Relaxed structures from a DFT study of interstitial H in amorphous In-Sn oxide (In:Sn = 9:1)

They can include metastable forms and reference structures, such as a clean host or a free molecule. Learned potentials proposed many of the starting structures, and made any amorphous part.

A periodic cell (HIn54O93Sn6, charge +1), relaxed in HSE06:
154
Lattice="12.6639 0 0 0 12.6639 0 0 0 12.6639" pbc="T T T"
O 11.245 6.2 0.108
In 10.839 4.162 0.248
O 0.521 4.38 0.158
O 11.595 2.128 0.44
O 8.73 3.678 0.479
In 7.163 5.163 0.528
O 3.355 2.762 0.648
In 3.975 4.846 0.748
O 11.175 11.553 0.727
In 1.242 2.403 0.754
O 1.513 0.332 0.97
In 10.184 0.688 0.999
O 6.127 2.024 1.198
O 7.537 9.196 1.315
O 5.489 6.217 1.387
In 10.603 7.745 1.415
In 5.654 8.269 1.435
O 1.786 10.296 1.533
O 2.312 5.963 1.785
In 7.344 11.39 1.796
In 0.25 11.642 1.831
In 1.92 8.188 1.864
O 8.412 0.584 2.046
In 0.259 5.417 2.098
O 3.914 8.942 2.225
O 8.981 6.762 2.337
O 12.521 7.45 2.312
In 3.525 11.119 2.313
In 4.412 2.004 2.381
O 11.082 4.409 2.433
O 5.455 11.847 2.468
Sn 7.551 2.35 2.6
O 7.258 4.442 2.571
O 1.024 3.396 2.728
O 4.367 4.123 2.751
O 10.423 9.168 2.947
O 11.059 0.861 3.028
O 3.31 0.528 3.289
In 9.232 4.985 3.374
In 8.359 8.546 3.375
H 10.215 0.807 3.502
In 5.719 5.694 3.505
O 6.29 7.784 3.523
In 11.873 2.717 3.642
O 7.862 10.588 3.649
In 2.639 4.712 3.705
O 9.049 2.868 3.839
O 0.562 11.531 3.832
O 6.08 1.797 3.885
O 1.457 8.55 4.114
In 11.944 8.574 4.194
O 3.707 6.716 4.322
O 3.981 10.596 4.409
In 5.308 12.352 4.54
O 1.034 5.759 4.553
In 4.717 8.625 4.672
In 2.342 1.25 5.016
O 0.267 1.546 5.107
O 3.047 3.285 5.136
O 10.979 7.011 5.185
In 1.914 10.41 5.152
O 5.728 4.816 5.329
O 8.702 5.38 5.322
O 11.271 3.651 5.353
In 12.093 12.146 5.442
O 8.652 8.586 5.483
Sn 2.141 7.183 5.563
In 8.483 10.757 5.597
In 5.621 2.785 5.728
O 4.362 1.063 5.843
O 12.399 9.964 5.79
O 6.793 12 5.946
In 12.096 5.482 5.983
O 10.01 12.15 5.977
In 9.274 3.465 6.199
O 2.027 12.172 6.21
O 2.927 8.898 6.292
Sn 9.335 6.921 6.495
O 5.495 7.894 6.476
O 7.428 2.71 6.791
O 3.124 6.055 7.006
O 0.593 7.285 7.005
In 12.502 2.426 7.089
In 2.868 3.949 7.114
In 5.489 5.887 7.083
O 0.706 4.445 7.231
O 12.267 0.275 7.395
O 10.402 5.188 7.367
O 10.337 2.147 7.518
O 2.15 2.05 7.558
O 7.73 10.226 7.626
O 4.515 11.142 7.639
In 3.452 0.29 7.702
O 7.623 6.632 7.7
In 12.159 9.07 7.683
O 4.987 3.882 7.784
O 10.292 8.115 7.848
Sn 6.431 11.872 7.926
Sn 10.259 0.16 7.967
In 6.595 8.523 8.096
O 5.468 0.903 8.272
In 3.291 9.543 8.263
O 10.908 10.814 8.27
In 1.545 6.2 8.577
O 1.225 10.031 8.55
O 8.375 0.089 8.739
In 6.566 2.545 8.695
In 9.333 9.65 8.926
In 0.377 11.889 9.055
O 12.526 2.884 9.237
In 11.177 4.569 9.225
O 2.555 4.498 9.31
O 4.995 9.009 9.28
O 2.211 0.175 9.474
O 5.524 6.203 9.46
O 2.506 7.806 9.626
In 2.023 2.429 9.682
O 7.575 3.987 9.779
In 7.791 6.12 9.837
O 7.911 8.389 9.85
O 11.245 0.127 9.861
O 6.441 11.366 9.877
O 9.84 5.968 10.012
O 0.037 5.994 10.082
In 4.518 4.516 10.178
O 11.9 8.957 10.201
O 4.084 2.508 10.296
In 4.401 7.604 10.671
O 6.884 1.496 10.773
In 1.344 9.252 10.786
O 9.182 10.713 10.763
Sn 7.951 12.353 10.811
In 11.739 1.78 10.923
O 10.459 3.444 10.913
In 11.03 7.257 10.962
O 3.092 10.411 10.982
O 0.449 11.18 11.178
In 8.454 2.822 11.271
O 1.146 1.692 11.403
In 5.093 10.834 11.357
In 11.109 10.596 11.523
O 3.429 5.889 11.619
O 9.318 0.887 11.736
In 2.223 12.361 11.668
In 1.314 5.976 11.783
O 7.649 6.661 11.905
In 7.919 8.829 11.925
In 5.102 1.875 11.993
O 5.504 8.806 12.033
O 5.595 4.143 12.078
O 4.25 12.604 12.202
O 10.098 8.731 12.295
O 1.31 7.929 12.425
O 7.058 11.388 12.385

A periodic cell (HIn54O93Sn6, charge +1), relaxed in r2SCAN:
154
Lattice="12.6639 0 0 0 12.6639 0 0 0 12.6639" pbc="T T T"
O 11.266 6.226 0.046
O 0.509 4.364 0.189
In 10.879 4.172 0.265
O 11.592 2.115 0.527
O 3.372 2.757 0.633
O 8.742 3.671 0.566
In 7.186 5.205 0.576
In 3.972 4.856 0.741
O 11.226 11.539 0.725
In 1.249 2.392 0.782
O 1.663 0.332 1.004
In 10.246 0.641 1.21
O 6.151 2.018 1.17
O 5.478 6.229 1.403
In 10.596 7.747 1.369
O 7.517 9.165 1.358
In 5.597 8.292 1.47
O 1.717 10.328 1.499
O 2.313 6 1.76
In 7.318 11.355 1.805
In 1.883 8.233 1.855
In 0.254 11.803 1.93
O 8.39 0.536 2.066
In 0.298 5.407 2.188
O 8.957 6.724 2.265
O 12.506 7.456 2.308
O 3.869 8.974 2.305
In 4.44 2 2.373
O 11.109 4.412 2.438
In 3.428 11.183 2.366
O 5.422 11.851 2.435
Sn 7.585 2.35 2.567
O 7.255 4.438 2.618
O 1.058 3.38 2.76
O 4.381 4.118 2.751
O 10.375 9.16 2.926
O 11.462 0.595 3.026
O 3.363 0.554 3.338
In 9.262 4.978 3.358
In 8.336 8.507 3.35
In 5.715 5.7 3.529
O 6.277 7.782 3.544
In 11.825 2.606 3.58
In 2.664 4.668 3.743
O 7.761 10.551 3.696
O 9.142 2.818 3.779
O 6.116 1.79 3.878
O 0.943 11.672 3.882
O 1.444 8.571 4.146
In 11.923 8.554 4.162
O 3.706 6.702 4.33
O 1.028 5.739 4.522
O 3.997 10.637 4.467
In 5.368 12.347 4.528
In 4.701 8.65 4.681
H 9.448 0.323 5.141
In 2.378 1.197 5.073
O 0.333 1.613 5.131
O 10.938 6.973 5.133
O 3.14 3.261 5.189
In 12.087 12.274 5.178
O 11.267 3.618 5.312
O 8.648 5.368 5.291
In 1.94 10.431 5.276
O 5.72 4.821 5.358
O 8.637 8.529 5.474
Sn 2.134 7.191 5.557
In 8.411 10.631 5.642
In 5.585 2.79 5.709
O 12.303 10.074 5.662
O 9.881 12.307 5.685
O 4.409 1.027 5.886
In 12.083 5.461 5.949
O 6.874 12.073 5.965
In 9.271 3.481 6.173
O 2.938 8.892 6.347
O 2.057 12.178 6.395
Sn 9.312 6.874 6.502
O 5.491 7.898 6.485
O 7.432 2.688 6.743
O 3.1 6.057 7.017
O 0.543 7.311 6.95
In 12.5 2.422 7.078
In 5.474 5.89 7.109
In 2.862 3.95 7.159
O 12.176 0.222 7.262
O 0.668 4.462 7.261
O 10.374 5.151 7.345
O 10.309 2.145 7.498
O 2.117 2.058 7.588
In 12.085 9.134 7.564
O 7.682 10.201 7.634
O 7.61 6.612 7.72
O 4.553 11.149 7.664
In 3.516 0.339 7.77
O 10.295 8.066 7.844
O 4.997 3.886 7.852
O 10.567 10.834 7.855
Sn 6.456 11.893 7.941
Sn 10.234 0.186 7.993
In 6.553 8.504 8.139
In 3.281 9.599 8.334
O 5.493 0.924 8.354
O 1.147 10.054 8.457
In 1.492 6.223 8.563
O 8.343 0.191 8.739
In 6.652 2.546 8.681
In 9.321 9.605 8.932
In 0.481 11.976 8.926
O 12.461 2.802 9.245
In 11.155 4.534 9.232
O 2.516 4.514 9.322
O 4.997 9.037 9.361
O 2.253 0.22 9.509
O 5.51 6.226 9.471
O 2.465 7.833 9.588
In 1.952 2.457 9.734
O 11.284 0.03 9.79
O 7.62 3.97 9.804
In 7.761 6.113 9.874
O 7.892 8.388 9.875
O 6.495 11.36 9.886
O 9.816 5.949 9.989
O 12.66 6.009 10.075
O 11.788 9.041 10.077
In 4.511 4.499 10.164
O 4.019 2.497 10.324
In 4.341 7.593 10.7
In 1.271 9.265 10.722
O 9.234 10.759 10.688
O 6.905 1.48 10.84
O 3.07 10.399 10.791
Sn 7.985 12.36 10.849
O 10.456 3.425 10.95
In 10.988 7.295 10.899
In 11.643 1.679 10.995
O 0.466 11.207 11.11
In 5.077 10.784 11.279
O 1.066 1.651 11.436
In 8.449 2.813 11.357
In 11.127 10.646 11.522
O 3.383 5.888 11.613
In 2.223 12.34 11.676
O 9.416 0.869 11.781
In 1.247 5.994 11.825
O 7.659 6.693 11.93
In 7.888 8.892 11.947
In 5.082 1.862 11.989
O 5.614 4.165 12.068
O 5.446 8.805 12.071
O 4.276 12.549 12.158
O 10.083 8.767 12.264
O 1.253 7.978 12.389
O 7.138 11.258 12.371

A periodic cell (HIn54O93Sn6, charge +1), relaxed in HSE06:
154
Lattice="12.6639 0 0 0 12.6639 0 0 0 12.6639" pbc="T T T"
O 11.249 6.222 0.062
In 10.851 4.178 0.248
O 0.511 4.391 0.175
O 11.582 2.143 0.451
O 8.729 3.698 0.501
In 7.15 5.168 0.54
O 3.355 2.774 0.642
In 3.95 4.862 0.748
O 11.224 11.547 0.73
In 1.235 2.414 0.757
O 1.616 0.362 0.969
In 10.247 0.664 1.168
O 6.117 2.018 1.19
O 7.495 9.16 1.342
O 5.475 6.219 1.393
In 10.598 7.736 1.393
In 5.593 8.275 1.454
O 1.713 10.353 1.551
O 2.301 5.995 1.774
In 7.32 11.363 1.799
In 1.868 8.243 1.856
In 0.245 11.843 1.939
O 8.386 0.556 2.034
In 0.277 5.402 2.152
O 3.86 8.96 2.24
O 8.975 6.728 2.302
O 12.51 7.444 2.314
In 4.407 2.017 2.376
O 11.092 4.402 2.422
In 3.46 11.138 2.362
O 5.43 11.822 2.462
Sn 7.553 2.331 2.582
O 7.245 4.425 2.584
O 1.041 3.399 2.744
O 4.357 4.129 2.755
O 11.473 0.673 2.931
O 10.389 9.134 2.943
O 3.353 0.544 3.33
In 9.24 4.955 3.344
In 8.337 8.502 3.344
In 5.712 5.689 3.508
O 6.265 7.774 3.531
In 11.846 2.609 3.586
In 2.639 4.69 3.73
O 7.815 10.546 3.662
O 9.082 2.827 3.793
O 6.09 1.791 3.883
O 0.852 11.625 3.894
O 1.438 8.563 4.156
In 11.93 8.559 4.178
O 3.699 6.717 4.345
O 1.034 5.753 4.547
O 4.006 10.596 4.451
In 5.328 12.355 4.532
In 4.712 8.619 4.699
In 2.375 1.223 5.059
O 0.319 1.588 5.148
H 9.52 0.26 5.169
O 3.094 3.276 5.168
O 10.976 7.007 5.2
In 1.954 10.417 5.243
O 11.266 3.624 5.295
O 5.731 4.823 5.338
O 8.703 5.372 5.292
In 12.146 12.227 5.3
O 8.629 8.523 5.468
Sn 2.129 7.193 5.572
In 8.378 10.617 5.621
In 5.607 2.797 5.716
O 12.326 10.039 5.71
O 9.919 12.229 5.713
O 4.4 1.054 5.874
In 12.087 5.451 5.949
O 6.828 12.022 5.958
In 9.278 3.481 6.17
O 2.935 8.894 6.349
O 2.07 12.18 6.328
Sn 9.33 6.886 6.506
O 5.506 7.885 6.492
O 7.436 2.713 6.761
O 3.104 6.056 7.016
O 0.57 7.307 6.987
In 12.501 2.422 7.084
In 2.858 3.956 7.136
In 5.475 5.883 7.092
O 0.678 4.452 7.242
O 12.207 0.225 7.322
O 10.319 2.1 7.442
O 10.39 5.15 7.353
O 2.138 2.062 7.583
In 12.103 9.113 7.594
O 7.687 10.2 7.632
In 3.502 0.333 7.749
O 7.625 6.615 7.718
O 4.536 11.158 7.685
O 4.992 3.886 7.807
O 10.286 8.101 7.847
Sn 6.447 11.883 7.946
Sn 10.254 0.179 8.032
O 10.649 10.844 7.969
In 6.569 8.495 8.139
O 5.501 0.92 8.315
In 3.275 9.594 8.328
O 1.154 10.051 8.488
In 1.517 6.224 8.572
O 8.36 0.145 8.741
In 6.614 2.559 8.681
In 9.315 9.629 8.943
In 0.457 11.95 8.993
O 12.471 2.842 9.226
In 11.176 4.571 9.235
O 2.53 4.512 9.309
O 4.99 9.014 9.32
O 2.243 0.213 9.493
O 5.511 6.209 9.469
O 2.472 7.834 9.61
In 1.981 2.457 9.707
O 11.289 0.088 9.817
O 7.596 3.967 9.804
In 7.777 6.103 9.859
O 7.898 8.392 9.876
O 6.484 11.365 9.888
O 9.831 5.978 9.984
O 0.017 6.016 10.081
In 4.499 4.515 10.179
O 11.819 9.024 10.151
O 4.045 2.514 10.312
In 4.359 7.597 10.682
O 9.241 10.762 10.71
O 6.9 1.478 10.825
In 1.294 9.272 10.751
O 3.08 10.407 10.834
O 10.451 3.445 10.916
In 10.996 7.293 10.93
Sn 7.977 12.353 10.854
In 11.681 1.738 10.967
O 0.463 11.206 11.126
In 8.461 2.798 11.32
In 5.082 10.804 11.303
O 1.097 1.689 11.406
O 3.387 5.899 11.615
In 11.123 10.62 11.56
In 2.222 12.36 11.672
O 9.379 0.872 11.777
In 1.264 6.008 11.817
O 7.636 6.661 11.911
In 5.086 1.871 11.987
In 7.883 8.834 11.952
O 5.578 4.157 12.077
O 5.451 8.803 12.052
O 4.267 12.573 12.146
O 10.066 8.744 12.29
O 1.262 7.977 12.405
O 7.109 11.29 12.378

A periodic cell (HIn54O93Sn6, charge +1), relaxed in r2SCAN:
154
Lattice="12.6639 0 0 0 12.6639 0 0 0 12.6639" pbc="T T T"
O 11.295 6.213 0.044
O 0.555 4.359 0.138
In 10.873 4.166 0.26
O 8.738 3.725 0.37
O 11.624 2.112 0.531
O 3.434 2.785 0.563
In 7.281 5.238 0.601
In 4.042 4.863 0.725
O 11.229 11.554 0.712
In 1.318 2.397 0.756
O 1.706 0.317 0.977
O 6.165 2.05 1.117
In 10.215 0.649 1.174
O 7.534 9.139 1.342
O 5.544 6.211 1.399
In 10.548 7.664 1.399
In 5.612 8.279 1.453
O 1.671 10.331 1.558
O 2.356 5.985 1.756
In 1.887 8.239 1.829
In 7.286 11.316 1.762
In 0.251 11.844 1.922
O 8.344 0.453 1.96
In 0.332 5.42 2.125
O 3.875 8.979 2.234
In 4.473 1.977 2.329
O 12.505 7.463 2.277
In 3.42 11.19 2.314
O 11.163 4.484 2.378
O 8.955 6.627 2.366
O 5.392 11.894 2.367
Sn 7.62 2.295 2.479
O 7.308 4.386 2.649
O 1.087 3.357 2.709
O 4.411 4.099 2.736
O 10.342 9.132 2.91
O 11.464 0.551 2.969
O 3.339 0.579 3.284
O 9.387 2.716 3.256
In 8.313 8.493 3.349
In 11.789 2.582 3.389
In 9.329 4.856 3.514
In 5.763 5.662 3.524
O 6.264 7.76 3.548
In 2.673 4.658 3.698
O 7.658 10.522 3.672
O 6.161 1.776 3.829
O 0.903 11.784 3.905
In 11.914 8.548 4.121
O 1.444 8.558 4.09
O 3.729 6.692 4.319
O 3.975 10.633 4.406
O 1.027 5.72 4.501
In 5.353 12.331 4.49
In 4.707 8.661 4.675
In 2.298 1.194 4.99
O 11.106 3.825 4.993
O 0.237 1.739 5.109
O 10.924 6.945 5.096
In 11.947 12.321 5.123
O 3.128 3.262 5.162
In 1.89 10.445 5.202
O 5.731 4.81 5.373
O 8.637 5.295 5.452
Sn 2.132 7.182 5.495
O 8.636 8.584 5.45
In 8.469 10.766 5.54
In 5.544 2.763 5.633
H 10.771 3.176 5.643
O 12.325 10.038 5.615
O 4.374 1.021 5.821
O 6.846 12.084 5.922
O 9.957 12.195 5.883
In 12.097 5.48 5.952
O 2.923 8.891 6.26
O 2.059 12.187 6.316
Sn 9.32 6.962 6.455
O 5.472 7.95 6.53
O 7.23 2.603 6.881
O 0.554 7.287 6.924
O 3.093 6.078 6.995
In 8.855 3.796 7.056
In 2.866 3.972 7.125
In 5.472 5.938 7.096
O 12.247 0.256 7.228
In 12.658 2.344 7.186
O 0.661 4.43 7.218
O 10.377 2.27 7.311
O 10.448 5.187 7.42
In 12.159 9.134 7.53
O 2.186 2.065 7.582
O 7.785 10.235 7.585
O 4.599 11.076 7.557
In 3.478 0.234 7.696
O 7.643 6.62 7.697
Sn 10.262 0.216 7.837
O 10.328 8.11 7.8
O 4.927 4.003 7.889
Sn 6.491 11.894 7.889
In 6.616 8.566 8.135
In 3.338 9.53 8.223
O 10.949 10.838 8.168
O 5.394 0.817 8.353
O 1.232 10.022 8.467
In 1.543 6.261 8.551
O 8.416 0.145 8.683
In 6.307 2.549 8.803
In 9.405 9.678 8.899
In 0.357 11.899 8.949
O 12.58 2.837 9.278
O 2.494 4.526 9.347
In 11.322 4.577 9.277
O 7.851 3.938 9.389
O 5.035 9.105 9.358
O 2.21 0.169 9.456
O 5.569 6.291 9.475
O 2.546 7.843 9.565
O 11.247 0.215 9.706
In 2.068 2.411 9.72
O 7.971 8.413 9.83
O 6.553 11.376 9.839
In 7.805 6.142 9.858
O 9.856 5.921 10.004
O 0.055 6.06 10.059
O 4.2 2.553 10.188
In 4.47 4.624 10.168
O 11.866 8.986 10.175
O 6.941 1.549 10.74
In 4.396 7.668 10.711
In 1.321 9.273 10.71
O 9.276 10.754 10.71
Sn 8.05 12.382 10.791
O 10.555 3.441 10.918
In 10.984 7.289 10.931
In 11.73 1.698 11.001
O 3.098 10.381 10.988
O 0.443 11.224 11.084
In 8.529 2.87 11.154
In 5.128 10.836 11.252
O 1.163 1.661 11.428
O 3.438 5.944 11.626
In 11.149 10.557 11.582
In 2.248 12.325 11.643
O 9.399 0.923 11.754
In 1.296 5.996 11.806
In 5.139 1.916 11.946
O 7.695 6.717 11.906
In 7.901 8.932 11.909
O 5.688 4.208 11.983
O 5.522 8.837 12.059
O 4.317 12.633 12.052
O 10.068 8.735 12.305
O 7.151 11.261 12.312
O 1.324 7.972 12.378

A periodic cell (HIn54O93Sn6, charge +1), relaxed in HSE06:
154
Lattice="12.6639 0 0 0 12.6639 0 0 0 12.6639" pbc="T T T"
O 0.547 4.387 0.123
O 11.262 6.208 0.062
In 10.847 4.168 0.236
O 8.723 3.724 0.415
O 11.598 2.133 0.478
In 7.184 5.197 0.535
O 3.398 2.788 0.598
In 1.289 2.413 0.737
In 3.982 4.872 0.743
O 11.24 11.534 0.722
O 1.642 0.347 0.944
In 10.233 0.635 1.138
O 6.127 2.028 1.146
O 7.507 9.151 1.329
O 5.497 6.224 1.388
In 10.568 7.699 1.401
In 5.606 8.279 1.44
O 1.693 10.349 1.593
O 2.325 5.983 1.776
In 1.88 8.244 1.841
In 7.306 11.342 1.757
O 8.358 0.503 1.931
In 0.259 11.853 1.927
In 0.295 5.42 2.079
O 3.868 8.969 2.197
O 8.965 6.697 2.344
O 12.51 7.453 2.283
In 3.462 11.14 2.337
In 4.442 2.022 2.359
O 11.13 4.458 2.376
O 5.42 11.843 2.417
Sn 7.589 2.308 2.49
O 7.247 4.415 2.582
O 1.041 3.383 2.691
O 4.361 4.126 2.749
O 11.459 0.609 2.931
O 10.377 9.125 2.927
O 3.348 0.568 3.28
In 8.323 8.516 3.341
In 11.789 2.601 3.4
O 9.263 2.781 3.411
In 9.249 4.905 3.373
In 5.723 5.684 3.502
O 6.258 7.777 3.535
O 7.784 10.552 3.632
In 2.623 4.676 3.701
O 6.146 1.806 3.844
O 0.844 11.753 3.914
In 11.93 8.546 4.143
O 1.445 8.564 4.109
O 3.718 6.719 4.333
O 3.983 10.609 4.417
O 1.029 5.752 4.532
In 5.322 12.357 4.503
In 4.712 8.645 4.694
In 2.308 1.211 4.978
O 0.235 1.716 5.122
O 3.044 3.27 5.146
O 11.118 3.757 5.071
O 10.972 6.976 5.164
In 1.89 10.452 5.211
In 11.952 12.319 5.151
O 5.747 4.816 5.34
O 8.687 5.359 5.333
O 8.641 8.583 5.443
Sn 2.135 7.199 5.523
In 8.468 10.759 5.543
O 12.345 10.022 5.644
In 5.606 2.781 5.684
H 11.073 3.009 5.693
O 4.387 1.076 5.814
O 6.814 12.03 5.917
O 9.979 12.154 5.908
In 12.117 5.474 5.965
O 2.918 8.908 6.287
O 2.123 12.21 6.279
Sn 9.331 6.969 6.456
O 5.487 7.923 6.516
In 9.076 3.686 6.582
O 7.343 2.703 6.877
O 3.098 6.074 6.994
O 0.577 7.283 6.962
In 2.876 3.975 7.107
In 5.484 5.915 7.08
O 12.286 0.21 7.245
O 10.451 2.192 7.238
In 0.056 2.297 7.228
O 0.673 4.403 7.206
O 10.426 5.16 7.379
In 12.159 9.128 7.539
O 2.212 2.076 7.612
O 7.771 10.227 7.59
O 4.583 11.122 7.627
In 3.504 0.278 7.7
O 7.652 6.633 7.684
O 4.957 3.945 7.799
O 10.322 8.126 7.804
Sn 10.293 0.174 7.851
Sn 6.495 11.892 7.896
In 6.616 8.55 8.12
In 3.321 9.559 8.248
O 10.949 10.82 8.212
O 5.469 0.879 8.276
O 1.221 10.02 8.485
In 1.563 6.25 8.561
O 8.439 0.116 8.68
In 6.406 2.576 8.787
In 9.383 9.674 8.905
In 0.376 11.889 8.983
O 12.569 2.877 9.277
O 2.538 4.523 9.324
In 11.276 4.583 9.253
O 5.024 9.067 9.317
O 2.217 0.183 9.455
O 5.541 6.257 9.451
O 2.531 7.839 9.592
O 11.279 0.247 9.692
In 2.087 2.434 9.732
O 7.635 3.981 9.704
In 7.805 6.129 9.84
O 7.953 8.413 9.835
O 6.533 11.385 9.84
O 9.862 5.957 9.968
O 0.058 6.034 10.054
O 4.197 2.553 10.213
In 4.499 4.601 10.19
O 11.89 8.97 10.241
In 4.398 7.649 10.681
In 1.331 9.273 10.738
O 9.288 10.757 10.707
O 6.932 1.491 10.772
Sn 8.041 12.36 10.795
O 10.503 3.447 10.898
In 10.991 7.276 10.944
In 11.731 1.742 10.969
O 3.098 10.399 10.957
O 0.443 11.22 11.098
In 8.498 2.821 11.233
In 5.123 10.836 11.26
O 1.156 1.691 11.406
O 3.428 5.935 11.617
In 11.146 10.541 11.593
In 2.239 12.34 11.64
O 9.398 0.893 11.748
In 1.304 6.01 11.781
O 7.654 6.687 11.888
In 7.883 8.877 11.917
In 5.125 1.894 11.961
O 5.501 8.828 12.037
O 5.606 4.188 12.051
O 4.298 12.621 12.063
O 10.048 8.72 12.303
O 7.142 11.267 12.316
O 1.325 7.966 12.397

A periodic cell (HIn54O93Sn6, charge -1), relaxed in r2SCAN:
154
Lattice="12.6639 0 0 0 12.6639 0 0 0 12.6639" pbc="T T T"
O 11.244 6.206 0.079
In 10.85 4.168 0.238
O 0.533 4.37 0.17
O 11.599 2.173 0.329
O 8.724 3.664 0.529
O 3.362 2.759 0.63
In 7.186 5.21 0.574
O 11.186 11.504 0.665
In 1.22 2.358 0.793
In 3.964 4.854 0.75
O 1.708 0.289 0.99
In 10.252 0.673 1.048
O 6.154 2.015 1.161
O 7.537 9.187 1.342
O 5.472 6.245 1.392
In 10.585 7.755 1.387
In 5.616 8.31 1.458
O 1.64 10.309 1.609
O 2.312 5.979 1.794
In 7.331 11.399 1.802
In 1.868 8.211 1.869
In 0.212 11.821 1.909
O 8.427 0.563 2.033
In 0.269 5.382 2.15
O 3.858 8.996 2.199
O 8.943 6.732 2.275
O 12.478 7.43 2.32
In 3.413 11.185 2.299
In 4.435 1.983 2.352
O 11.09 4.378 2.416
O 5.407 11.86 2.407
O 11.654 0.789 2.589
Sn 7.588 2.35 2.559
O 7.245 4.452 2.598
O 1.055 3.386 2.741
O 4.385 4.112 2.746
O 10.363 9.174 2.938
O 3.344 0.545 3.33
In 8.32 8.52 3.348
In 9.27 4.987 3.371
In 5.697 5.715 3.513
O 6.248 7.81 3.539
In 11.812 2.545 3.653
In 2.635 4.629 3.715
O 7.727 10.554 3.671
O 9.092 2.863 3.791
O 6.102 1.788 3.854
O 0.668 11.681 3.941
O 1.423 8.553 4.117
In 11.903 8.574 4.186
O 3.718 6.732 4.315
O 3.929 10.633 4.406
O 1.038 5.726 4.527
In 5.313 12.333 4.51
In 4.68 8.678 4.692
H 10.725 1.039 4.831
In 2.405 1.205 5.093
O 10.922 6.965 5.107
O 0.464 1.76 5.166
O 3.237 3.295 5.188
In 1.823 10.458 5.218
In 11.839 12.329 5.247
O 11.242 3.665 5.299
O 5.758 4.854 5.348
O 8.648 5.34 5.308
Sn 2.129 7.179 5.53
O 8.574 8.51 5.46
In 8.387 10.658 5.613
In 5.574 2.811 5.67
O 12.312 10.001 5.737
O 4.418 1.03 5.883
In 12.081 5.468 5.943
O 6.771 11.992 5.95
In 9.271 3.387 6.125
O 9.868 11.92 6.198
O 2.905 8.906 6.266
O 2.105 12.157 6.361
Sn 9.299 6.875 6.482
O 5.441 7.957 6.533
O 7.402 2.677 6.739
O 3.117 6.077 7.006
O 0.557 7.288 6.958
In 12.514 2.423 7.086
In 2.882 3.963 7.148
In 5.488 5.921 7.092
O 0.706 4.47 7.233
O 12.228 0.269 7.312
O 10.391 5.191 7.329
O 2.194 2.062 7.605
O 10.319 2.183 7.574
In 12.15 9.091 7.638
O 7.589 6.627 7.706
O 7.713 10.2 7.657
O 4.567 11.111 7.658
In 3.503 0.283 7.766
O 5.007 3.93 7.847
O 10.273 8.118 7.79
Sn 6.463 11.882 7.938
Sn 10.249 0.155 7.987
In 6.557 8.53 8.172
In 3.307 9.522 8.227
O 5.478 0.897 8.346
O 11.006 10.787 8.394
O 1.251 10.012 8.512
In 1.5 6.201 8.562
In 6.594 2.552 8.669
O 8.354 0.133 8.763
In 9.352 9.639 8.91
In 0.395 11.897 8.964
O 12.54 2.889 9.235
In 11.136 4.549 9.184
O 2.549 4.524 9.331
O 4.968 9.066 9.374
O 2.23 0.159 9.493
O 5.518 6.272 9.48
O 2.492 7.798 9.601
In 2.024 2.437 9.716
O 11.244 0.147 9.841
O 7.554 4 9.79
O 9.814 5.988 9.944
In 7.763 6.13 9.862
O 7.916 8.389 9.86
O 6.473 11.347 9.886
O 0.003 5.976 10.072
In 4.542 4.535 10.161
O 11.908 8.926 10.177
O 4.088 2.521 10.282
In 4.349 7.621 10.724
O 9.182 10.716 10.735
O 6.881 1.5 10.783
In 1.324 9.248 10.755
Sn 7.962 12.363 10.833
In 11.721 1.795 10.906
O 10.412 3.474 10.878
In 10.999 7.252 10.938
O 3.081 10.356 11.086
O 0.462 11.198 11.092
In 8.432 2.827 11.304
In 5.096 10.807 11.33
O 1.148 1.668 11.424
In 11.13 10.62 11.465
O 3.413 5.895 11.624
In 2.234 12.339 11.661
O 9.325 0.893 11.766
In 1.28 5.973 11.791
O 7.686 6.685 11.926
In 7.913 8.896 11.931
In 5.097 1.888 11.978
O 5.613 4.175 12.077
O 5.527 8.799 12.051
O 4.293 12.602 12.137
O 10.083 8.738 12.267
O 1.293 7.936 12.417
O 7.093 11.314 12.381
